Relaxed structures: Pm-3m ZrRu(110) on Fm-3m BaS(100)

4 cells of ZrRu(110) on 3 of BaS(100), with [001] along [001]; the film is strained by +4.1% and −1.8% in the plane and −1.8% along its normal. The learned potential PET-MAD placed the film on the substrate, for up to three pairs of terminations. DFT then relaxed up to 6 Å on each side of the interface, with the rest of the substrate held and the rest of the film rigid, and the same atoms of each slab alone.

The interface (18 Ba, 20 Ru, 18 S and 20 Zr atoms), relaxed in r2SCAN+rVV10:
76
Lattice="4.517 4.517 0 -9.034 4.517 0 0 0 40.96" pbc="T T F"
S 0.002 0.002 6.607
Ba -2.255 2.259 6.601
S -4.515 4.519 6.607
S 0.002 4.519 6.607
Ba -6.772 6.776 6.601
Ba -2.255 6.776 6.601
Ba 0.004 0.004 9.741
S -2.257 2.264 9.732
S 2.26 2.264 9.732
Ba -4.513 4.521 9.741
Ba 0.004 4.521 9.741
S -2.257 6.781 9.732
S 0 0 12.949
Ba -2.259 2.258 12.949
Ba 2.259 2.259 12.949
S -4.517 4.517 12.949
S 0 4.517 12.949
Ba -2.259 6.775 12.949
Ba 0 0 16.143
S -2.259 2.258 16.143
S 2.259 2.259 16.143
Ba -4.517 4.517 16.143
Ba 0 4.517 16.143
S -2.259 6.775 16.143
Ba -2.292 2.235 19.314
S -4.529 4.46 19.332
S -0.054 4.502 19.327
S -8.968 4.582 19.3
Ba -2.281 6.739 19.315
Ba -6.71 6.835 19.275
S -6.412 7.12 22.324
Ba 0.225 0.251 22.425
Ba 0.102 4.27 22.52
Ba -4.758 4.588 22.532
S -2.652 2.315 23.242
S -2.176 6.345 23.256
Zr -6.009 7.523 25.054
Zr -2.503 4.228 25.239
Zr -0.257 6.493 25.244
Ru -1.855 1.241 25.322
Ru -3.253 7.156 25.32
Ru 0.214 3.634 25.482
Ru -5.359 4.702 25.485
Zr -8.229 5.29 25.48
Ru -3.658 3.05 27.529
Zr 1.403 4.73 27.524
Ru -1.436 5.344 27.528
Zr -4.272 5.889 27.524
Zr -0.896 2.511 27.569
Zr -6.492 3.589 27.567
Ru -7.081 6.439 27.586
Ru -4.848 8.673 27.568
Ru -2.001 1.355 29.82
Ru 0.258 3.614 29.82
Zr -2.565 4.178 29.82
Ru -5.388 4.743 29.82
Zr -8.211 5.308 29.82
Zr -0.307 6.437 29.82
Ru -3.13 7.002 29.82
Zr -5.953 7.566 29.82
Zr -0.867 2.487 32.12
Ru -3.692 3.048 32.11
Zr -6.513 3.616 32.12
Zr 1.391 4.745 32.12
Ru -1.434 5.307 32.11
Zr -4.255 5.875 32.12
Ru -7.08 6.436 32.11
Ru -4.821 8.694 32.11
Ru -1.991 1.352 34.151
Ru 0.267 3.61 34.151
Ru -5.379 4.739 34.151
Ru -3.121 6.998 34.151
Zr -2.558 4.186 34.371
Zr -8.204 5.315 34.371
Zr -0.299 6.444 34.371
Zr -5.946 7.573 34.371

The strained slab of Pm-3m ZrRu(110) alone (20 Ru and 20 Zr atoms), relaxed in r2SCAN+rVV10:
40
Lattice="4.517 4.517 0 -9.034 4.517 0 0 0 22.4" pbc="T T F"
Zr -2.549 4.184 6.678
Zr -8.197 5.314 6.677
Zr -0.291 6.443 6.678
Zr -5.938 7.572 6.678
Ru -1.989 1.361 6.848
Ru 0.27 3.619 6.848
Ru -5.376 4.749 6.848
Ru -3.118 7.008 6.848
Zr -0.859 2.492 8.928
Ru -3.68 3.057 8.924
Zr -6.506 3.622 8.928
Zr 1.399 4.751 8.929
Ru -1.421 5.315 8.924
Zr -4.247 5.88 8.929
Ru -7.068 6.444 8.924
Ru -4.809 8.703 8.924
Ru -1.988 1.364 11.203
Ru 0.271 3.622 11.203
Zr -2.552 4.187 11.203
Ru -5.375 4.751 11.203
Zr -8.199 5.316 11.203
Zr -0.294 6.445 11.203
Ru -3.117 7.01 11.203
Zr -5.94 7.574 11.203
Zr -0.854 2.495 13.502
Ru -3.679 3.056 13.492
Zr -6.5 3.624 13.502
Zr 1.404 4.753 13.502
Ru -1.421 5.315 13.492
Zr -4.242 5.883 13.502
Ru -7.067 6.444 13.492
Ru -4.809 8.703 13.492
Ru -1.979 1.36 15.533
Ru 0.28 3.618 15.533
Ru -5.366 4.748 15.533
Ru -3.108 7.006 15.533
Zr -2.545 4.194 15.753
Zr -8.191 5.323 15.753
Zr -0.287 6.452 15.753
Zr -5.933 7.581 15.753
